Relaxed structures from a DFT study of interstitial K in SiO2 (P3221)

They can include metastable forms and reference structures, such as a clean host or a free molecule. Learned potentials proposed many of the starting structures, and made any amorphous part.

A periodic cell (KO192Si96, charge +1), relaxed in r2SCAN:
289
Lattice="-12.2978 4.2601 -10.8319 2.4596 12.7802 -10.8319 2.4596 -4.2601 -16.2478" pbc="T T T"
O -5.97 11.61 -34.966
Si -3.612 10.805 -32.5
O -7.094 11.004 -31.86
O -2.161 11.026 -31.841
O -6.977 6.186 -31.376
O -4.624 10.315 -31.343
Si -8.47 6.318 -30.702
Si -6.079 10.534 -30.696
Si -1.165 10.508 -30.681
O -8.931 4.908 -30.059
O -6.572 9.137 -30.052
O -1.681 9.119 -30.038
O -8.495 7.457 -29.577
O -6.027 11.637 -29.519
O -3.382 7.259 -29.295
Si -7.531 8.563 -28.885
Si -5.066 12.766 -28.883
Si -2.521 8.524 -28.791
O -6.032 5.432 -28.276
O -8.454 9.717 -28.254
O -3.521 9.642 -28.21
O 1.284 9.65 -28.199
O -9.026 3.659 -27.739
O -6.635 7.905 -27.717
O -4.128 12.148 -27.724
O -9.047 12.207 -27.712
O -1.539 7.98 -27.629
Si -8.535 2.28 -27.06
Si -6.096 6.523 -27.082
Si -8.519 10.825 -27.075
Si -3.603 10.777 -27.062
Si -1.133 6.525 -27.049
O -7.068 2.524 -26.439
O 0.34 6.667 -26.421
O -9.549 6.777 -26.42
O -4.641 6.759 -26.434
O -2.138 11.008 -26.432
O -7.056 11.061 -26.438
O -9.532 1.827 -25.876
O -7.096 6.004 -25.922
O -2.176 6.04 -25.911
O -4.609 10.279 -25.901
O 0.326 10.276 -25.859
O -7.052 14.551 -25.9
Si -6.059 2.011 -25.286
Si -8.547 6.257 -25.264
Si -3.638 6.268 -25.265
Si -6.071 10.53 -25.271
Si -1.155 10.476 -25.265
Si -8.52 14.762 -25.263
Si 1.348 6.216 -25.25
O -6.552 0.591 -24.695
O -6.63 9.149 -24.657
O -1.673 9.078 -24.658
O -4.157 13.393 -24.724
O 0.848 4.836 -24.582
O -9.077 4.882 -24.612
O -4.172 4.893 -24.613
O 3.254 9.165 -24.604
O -9.014 13.38 -24.588
O -6 3.097 -24.087
O -1.086 3.126 -24.122
O -8.465 7.365 -24.091
O -3.581 7.382 -24.095
O 1.389 7.367 -24.12
O -5.988 11.622 -24.083
O -1.109 11.573 -24.087
Si -7.491 -0.008 -23.524
Si -7.532 8.523 -23.476
Si -2.613 8.511 -23.472
Si 2.302 8.523 -23.468
Si -5.043 12.799 -23.515
Si -0.139 4.245 -23.45
Si -9.995 4.276 -23.427
Si -5.082 4.256 -23.435
O -8.425 1.162 -22.932
O -3.511 9.701 -22.856
O -5.982 13.94 -22.874
O -3.562 1.14 -22.836
O -1.067 5.398 -22.82
O 3.833 5.377 -22.846
O -8.485 9.644 -22.814
O 1.342 9.652 -22.833
O -6.033 5.371 -22.749
O -4.037 12.239 -22.382
O -6.576 -0.593 -22.327
O -9.056 3.622 -22.286
O -4.117 3.641 -22.291
O 0.783 3.611 -22.274
O -6.563 7.92 -22.333
O -1.69 7.893 -22.298
O 3.226 7.886 -22.301
O -9.147 12.124 -22.254
Si -8.515 2.215 -21.715
Si -3.601 2.249 -21.662
Si -1.153 6.517 -21.655
Si 3.748 6.499 -21.673
Si 1.295 10.777 -21.674
Si -3.546 10.854 -21.727
Si -6.049 15.07 -21.723
Si 1.278 2.224 -21.636
Si -6.067 6.552 -21.641
Si -8.601 10.74 -21.638
O 2.818 2.36 -21.116
O -2.097 11.049 -21.051
O -9.529 15.326 -21.063
O -7.072 2.457 -21.036
O -2.127 2.458 -21.031
O -4.597 6.78 -21.022
O 0.303 6.765 -21.009
O -7.156 11.018 -20.981
O -9.559 6.915 -20.893
O -9.532 1.62 -20.609
O -4.589 10.426 -20.577
O -7.07 14.566 -20.572
O -4.598 1.739 -20.497
O -2.15 6.003 -20.491
O 2.748 5.972 -20.517
O -9.626 10.178 -20.497
O 0.331 10.273 -20.477
O 0.342 1.777 -20.408
O -7.077 6.168 -20.43
Si -6.067 1.961 -19.871
Si 1.301 6.241 -19.851
Si -3.61 6.252 -19.856
Si -1.14 10.513 -19.863
Si -6.03 10.595 -19.909
Si -8.524 14.793 -19.917
Si -1.156 1.987 -19.827
Si -8.511 6.445 -19.757
O -6.395 9.151 -19.285
O -9.09 13.401 -19.31
O -6.59 0.58 -19.228
O -1.661 0.591 -19.203
O -4.159 4.867 -19.242
O 0.763 4.86 -19.21
O -1.699 9.131 -19.246
O 3.224 9.133 -19.239
O -4.145 13.403 -19.236
O -9.033 5.092 -19.066
O -10.775 3.091 -18.831
O -3.541 -1.166 -18.676
O 1.42 -1.087 -18.739
O -6.008 3.079 -18.707
O -1.127 3.115 -18.672
O -3.542 7.355 -18.675
O 1.393 7.351 -18.681
O -1.089 11.611 -18.677
O -6.013 11.673 -18.708
O -8.39 7.628 -18.612
Si 2.373 0.036 -18.083
Si -9.958 4.232 -18.067
Si -5.071 4.226 -18.073
Si -2.611 8.52 -18.059
Si 2.304 8.525 -18.058
Si -9.954 12.797 -18.092
Si -5.065 12.804 -18.057
Si -2.61 -0.015 -18.04
Si -0.18 4.26 -18.039
Si -7.231 8.63 -18.033
Si -0.151 12.757 -18.044
O 1.439 1.191 -17.461
O -8.456 1.133 -17.408
O -3.547 1.141 -17.427
O -11.066 5.181 -17.385
O -6.032 5.343 -17.418
O -1.113 5.413 -17.411
O -3.55 9.669 -17.422
O 1.349 9.659 -17.419
O -6.004 13.943 -17.415
K -10.164 9.093 -17.16
O -7.919 9.884 -17.25
O -1.687 -0.615 -16.857
O -9.032 3.632 -16.898
O -4.117 3.64 -16.91
O 0.749 3.644 -16.867
O -6.333 7.893 -16.948
O -1.672 7.921 -16.887
O -4.135 12.173 -16.897
O 0.79 12.157 -16.874
O -8.935 12.272 -16.941
Si -3.595 2.26 -16.263
Si 1.303 2.26 -16.252
Si -11.237 6.319 -16.286
Si -6.069 6.461 -16.263
Si -3.601 10.792 -16.261
Si -1.169 -1.999 -16.213
Si -8.515 2.253 -16.247
Si -1.155 6.534 -16.246
Si 1.3 10.763 -16.237
Si -8.286 11.041 -16.148
O -9.783 6.815 -15.714
O 0.307 -1.764 -15.609
O -7.048 2.528 -15.641
O -2.136 2.496 -15.62
O 0.317 6.754 -15.629
O -2.139 11.034 -15.628
O 2.77 10.968 -15.606
O -4.662 6.606 -15.52
O -6.953 11.405 -15.365
O -7.267 6.107 -15.243
O 0.301 1.7 -15.111
O -4.593 1.764 -15.095
O -2.138 6.044 -15.061
O 2.782 6.048 -15.08
O -4.593 10.288 -15.082
O 0.301 10.282 -15.059
Si -8.703 6.34 -14.561
Si -6.058 2.004 -14.478
Si -1.149 1.976 -14.451
Si 1.313 6.269 -14.453
Si 1.296 -2.223 -14.414
Si -3.591 6.21 -14.389
Si -1.171 10.515 -14.442
Si -5.988 10.585 -14.341
O -9.191 4.969 -13.877
O -6.673 9.193 -13.902
O -1.711 0.613 -13.794
O 0.808 4.884 -13.799
O -1.721 9.129 -13.828
O -4.034 4.812 -13.725
O -8.587 7.488 -13.43
O 1.328 -1.094 -13.251
O -10.943 3.121 -13.282
O -6.005 3.112 -13.301
O -1.047 3.106 -13.297
O -3.578 7.37 -13.26
O 1.35 7.398 -13.297
O -1.144 11.61 -13.253
Si -10.021 4.287 -12.662
Si -7.592 8.552 -12.727
Si -2.657 -0.03 -12.649
Si -5.06 4.228 -12.624
Si -0.141 4.267 -12.646
Si -2.648 8.537 -12.644
Si 2.292 8.52 -12.628
Si -0.242 12.764 -12.584
O -3.691 1.072 -12.076
O -10.954 5.392 -11.95
O -5.989 5.399 -12.025
O -1.083 5.42 -12.016
O -3.573 9.694 -12.001
O 1.364 9.686 -12.012
O 1.432 1.18 -11.892
O -9.004 3.674 -11.561
O -6.649 7.879 -11.603
O -1.716 -0.617 -11.466
O -1.704 7.927 -11.481
O -4.182 3.591 -11.432
O 0.771 3.678 -11.445
O 0.704 12.157 -11.426
Si -3.671 2.166 -10.893
Si -6.085 6.545 -10.891
Si -1.198 6.535 -10.855
Si 1.317 2.325 -10.76
Si 1.297 10.784 -10.829
O -2.139 2.281 -10.412
O 0.315 -1.773 -10.24
O -7.052 2.506 -10.231
O -4.638 6.827 -10.227
O 0.24 6.803 -10.157
O -4.6 1.715 -9.652
O -2.201 6.014 -9.702
O -7.066 6.066 -9.704
O 0.305 1.841 -9.586
O 0.354 10.237 -9.634
Si 1.336 -2.317 -9.11
Si -1.239 1.94 -9.131
Si -3.657 6.289 -9.057
Si -6.072 1.998 -9.049
Si 1.219 6.232 -9.028
O -1.67 0.583 -8.386
O -4.186 4.907 -8.422
O 0.591 4.875 -8.346
O -1.467 3.188 -8.11
O -6.019 3.117 -7.887
O 1.461 7.274 -7.797
Si -0.498 4.174 -7.33
Si -5.088 4.265 -7.246
O -3.541 1.133 -6.586
O -1.253 5.35 -6.548
O 0.32 3.294 -6.217
O -4.143 3.637 -6.092
Si -3.642 2.255 -5.43
O -2.198 2.511 -4.756
O -4.638 1.745 -4.268
O 0.195 1.594 -4.2
Si -1.237 1.99 -3.568
O -1.787 0.645 -2.9

A periodic cell (KO192Si96, charge -1), relaxed in r2SCAN:
289
Lattice="-12.2978 4.2601 -10.8319 2.4596 12.7802 -10.8319 2.4596 -4.2601 -16.2478" pbc="T T T"
O -6.006 11.649 -34.952
Si -3.595 10.769 -32.545
O -2.113 10.966 -31.93
O -7.067 11.005 -31.815
O -4.577 10.316 -31.365
Si -8.352 5.896 -30.986
Si -6.036 10.493 -30.671
Si -1.133 10.506 -30.731
O -9.035 4.645 -30.215
O -6.46 9.07 -30.117
O -1.618 9.154 -30.023
O -7.723 6.882 -29.904
Si -6.178 7.526 -29.641
O -5.909 11.611 -29.521
O -3.414 7.367 -29.371
Si -5.045 12.787 -28.882
Si -2.515 8.548 -28.823
O -8.438 10.593 -28.556
K -9.095 8.356 -28.474
O 1.355 9.642 -28.263
O -3.455 9.716 -28.215
O -6.032 5.114 -27.959
O -6.319 7.697 -27.965
O -9.051 3.635 -27.751
O -4.089 12.226 -27.703
O -1.555 7.983 -27.641
Si -8.518 2.255 -27.101
Si -3.643 10.817 -27.055
Si -8.569 11.19 -27.136
Si -6.005 6.433 -27.027
Si -1.078 6.562 -27.049
O -7.077 2.513 -26.431
O 0.395 6.763 -26.422
O -4.57 6.661 -26.333
O -2.224 11.041 -26.314
O -7.178 11.366 -26.287
O -9.545 1.741 -25.96
O -4.749 10.317 -25.991
O -7.162 14.622 -25.992
O -2.056 6.051 -25.865
O -7.122 6.194 -25.888
O 0.274 10.272 -25.938
Si -6.063 2.007 -25.281
Si -8.587 6.279 -25.253
Si -6.176 10.612 -25.29
Si -8.606 14.818 -25.305
Si -3.518 6.201 -25.213
Si 1.364 6.251 -25.241
Si -1.167 10.469 -25.244
O -6.755 9.192 -24.757
O -6.6 0.628 -24.65
O -4.204 13.366 -24.702
O -3.97 4.773 -24.607
O -9.015 4.863 -24.614
O 0.829 4.866 -24.617
O -1.639 9.046 -24.65
O 3.245 9.126 -24.622
O -9.05 13.435 -24.616
O -5.978 3.129 -24.121
O -1.01 3.093 -24.102
O 1.41 7.349 -24.057
O -8.589 7.414 -24.107
O -3.496 7.304 -24.027
O -1.068 11.524 -24.022
O -5.962 11.555 -23.987
Si -7.518 0.003 -23.478
Si -9.986 4.238 -23.479
Si -5.011 4.251 -23.487
Si -7.597 8.558 -23.534
Si -5.043 12.761 -23.46
Si -0.092 4.249 -23.445
Si -2.557 8.481 -23.446
Si 2.333 8.514 -23.432
O -5.92 5.472 -22.967
O -3.589 1.175 -22.854
O -3.465 9.675 -22.857
O -8.458 1.141 -22.826
O -1.019 5.389 -22.776
O 3.783 5.417 -22.778
O 1.367 9.644 -22.805
O -8.513 9.682 -22.837
O -5.971 13.9 -22.799
O -6.599 7.929 -22.421
O -6.549 -0.608 -22.344
O -9.081 3.627 -22.291
O 0.848 3.636 -22.28
O -1.617 7.899 -22.268
O 3.276 7.928 -22.261
O -9.02 12.195 -22.301
O -4.007 12.212 -22.349
O -4.168 3.659 -22.246
Si -6.048 6.556 -21.777
Si -8.53 2.248 -21.653
Si 1.338 2.231 -21.661
Si -3.624 2.263 -21.659
Si -8.528 10.796 -21.669
Si -3.518 10.816 -21.711
Si -1.132 6.508 -21.609
Si 3.763 6.532 -21.598
Si 1.305 10.739 -21.615
Si -6.07 15.022 -21.642
O -2.14 2.476 -21.068
O -9.515 6.743 -21.123
O -4.623 6.806 -21.064
O -9.507 15.296 -21.053
O 2.798 2.407 -21.006
O -7.06 2.503 -21.039
O -7.053 10.966 -21.047
O -2.07 11.044 -21.049
O 0.275 6.753 -20.877
O -7.063 5.957 -20.67
O -4.534 10.339 -20.561
O -9.513 1.74 -20.477
O -4.595 1.765 -20.472
O 0.323 1.765 -20.494
O -2.192 6.013 -20.497
O 2.728 6.071 -20.45
O -9.542 10.325 -20.507
O -7.079 14.512 -20.486
O 0.31 10.236 -20.444
Si -8.498 6.213 -19.988
Si -6.068 2.014 -19.858
Si -1.144 2.022 -19.884
Si -3.651 6.297 -19.874
Si -6 10.482 -19.921
Si -8.541 14.783 -19.859
Si -1.149 10.545 -19.817
Si 1.328 6.357 -19.714
O -6.37 9.004 -19.37
O -9.042 4.855 -19.317
O -6.577 0.638 -19.214
O -1.638 0.661 -19.186
O -4.176 4.912 -19.236
O -9.113 13.427 -19.205
O -4.124 13.38 -19.205
O 3.286 9.146 -19.11
O -1.779 9.233 -19.133
O 0.874 4.961 -19
O -3.536 -1.107 -18.779
O -1.107 3.205 -18.782
O -8.365 7.328 -18.838
O 1.362 -1.243 -18.69
O -10.919 3.142 -18.712
O -6.026 3.143 -18.703
O -3.593 7.409 -18.708
O -5.99 11.591 -18.748
O -1.086 11.708 -18.699
O 1.329 7.519 -18.596
Si -7.415 8.486 -18.251
Si 2.34 -0.085 -18.142
Si -2.615 0.007 -18.08
Si -9.96 4.284 -18.115
Si -5.088 4.284 -18.061
Si -5.093 12.748 -18.065
Si -10.086 12.797 -18.075
Si -0.205 4.28 -18
Si -2.718 8.566 -17.993
Si 2.258 8.68 -17.941
O -8.337 9.754 -17.906
O 1.274 9.925 -17.56
O 1.451 1.139 -17.548
O -10.887 5.436 -17.477
O -6.043 13.918 -17.476
O -8.469 1.148 -17.43
O -3.572 1.138 -17.445
O -6.019 5.424 -17.413
O -1.15 5.391 -17.337
O -3.712 9.614 -17.291
O -9.009 3.683 -16.959
O -1.702 -0.636 -16.909
O -4.142 3.645 -16.912
O -6.647 7.92 -16.948
O -1.75 7.912 -16.872
O -9.206 12.056 -16.949
O -4.203 12.148 -16.871
O 0.659 3.517 -16.85
O 0.673 12.323 -16.796
Si -8.55 10.628 -16.572
O 2.969 8.384 -16.51
Si -1.179 -2.022 -16.268
Si 1.214 2.107 -16.274
Si -3.651 2.248 -16.275
Si -8.562 2.286 -16.288
Si -11.01 6.49 -16.259
Si -6.105 6.563 -16.266
Si 1.192 10.885 -16.26
Si -1.211 6.554 -16.204
Si -3.867 10.747 -16.116
O -7.142 10.901 -15.871
O -9.6 9.732 -15.707
O 0.28 -1.788 -15.618
O -2.193 2.45 -15.614
O 2.643 2.417 -15.581
O -7.116 2.522 -15.612
O -9.574 6.719 -15.572
O -4.648 6.803 -15.616
O 0.25 6.802 -15.586
O 2.624 11.104 -15.551
O -2.383 10.959 -15.483
O 0.208 1.508 -15.18
O 2.749 6.066 -15.25
O 0.155 10.289 -15.174
O -4.66 1.741 -15.124
O -7.092 6.047 -15.098
O -2.206 6.052 -15.035
O -4.941 10.374 -15.012
Si 1.301 -2.285 -14.467
Si -1.194 1.906 -14.469
Si -6.116 1.974 -14.473
Si 1.342 6.288 -14.505
Si -8.548 6.213 -14.432
Si -3.68 6.289 -14.429
Si -1.268 10.482 -14.436
Si -6.507 10.68 -14.339
O 0.822 4.891 -13.859
O -1.745 0.569 -13.768
O -9.029 4.793 -13.832
O -4.209 4.884 -13.832
O -6.779 9.149 -13.782
O -1.684 9.068 -13.772
O -1 3.067 -13.371
O 1.387 -1.157 -13.314
O -10.96 3.125 -13.275
O -6.011 3.051 -13.274
O 1.429 7.363 -13.296
O -1.128 11.581 -13.251
O -8.49 7.254 -13.201
O -3.634 7.384 -13.242
Si -5.074 4.204 -12.651
Si -0.121 4.253 -12.716
Si -0.186 12.737 -12.65
Si -2.63 -0.072 -12.577
Si -9.978 4.231 -12.649
Si -7.541 8.415 -12.586
Si -2.653 8.502 -12.61
Si 2.327 8.526 -12.638
O 1.348 1.127 -12.051
O -1.113 5.352 -12.069
O -3.593 1.056 -11.952
O -10.882 5.412 -12.025
O 1.359 9.642 -11.983
O -3.51 9.698 -11.96
O -6.013 5.289 -11.933
O -9.064 3.613 -11.467
O -4.079 3.591 -11.537
O 0.79 3.642 -11.527
O -6.464 7.815 -11.542
O -1.74 7.834 -11.453
O 0.77 12.149 -11.483
O -1.662 -0.643 -11.416
Si 1.308 2.257 -10.894
Si -1.176 6.444 -10.874
Si -3.614 2.22 -10.834
Si -6.026 6.457 -10.821
Si 1.321 10.778 -10.835
O 0.299 6.678 -10.275
O 0.318 -1.824 -10.17
O -2.137 2.449 -10.232
O -7.082 2.506 -10.152
O -4.572 6.693 -10.169
O 0.333 1.766 -9.703
O -2.127 5.921 -9.671
O -7.062 6.021 -9.66
O -4.613 1.791 -9.644
O 0.37 10.283 -9.623
Si -1.127 1.991 -9.058
Si 1.284 6.274 -9.062
Si 1.325 -2.287 -8.992
Si -6.075 1.994 -8.994
Si -3.566 6.215 -9.002
O -1.627 0.62 -8.379
O 0.814 4.897 -8.363
O -4.117 4.853 -8.339
O 1.248 7.456 -7.96
O -1.08 3.135 -7.921
O -6.009 3.111 -7.825
Si -2.631 0.084 -7.228
Si -5.092 4.273 -7.191
Si -0.15 4.256 -7.238
O -3.572 1.281 -6.688
O -1.103 5.387 -6.592
O 0.738 3.612 -6.052
O -4.185 3.711 -5.975
Si -3.622 2.299 -5.433
O -2.154 2.505 -4.8
O -4.583 1.73 -4.271
O 0.271 1.675 -4.298
Si -1.18 1.93 -3.644
O -1.734 0.556 -3.013
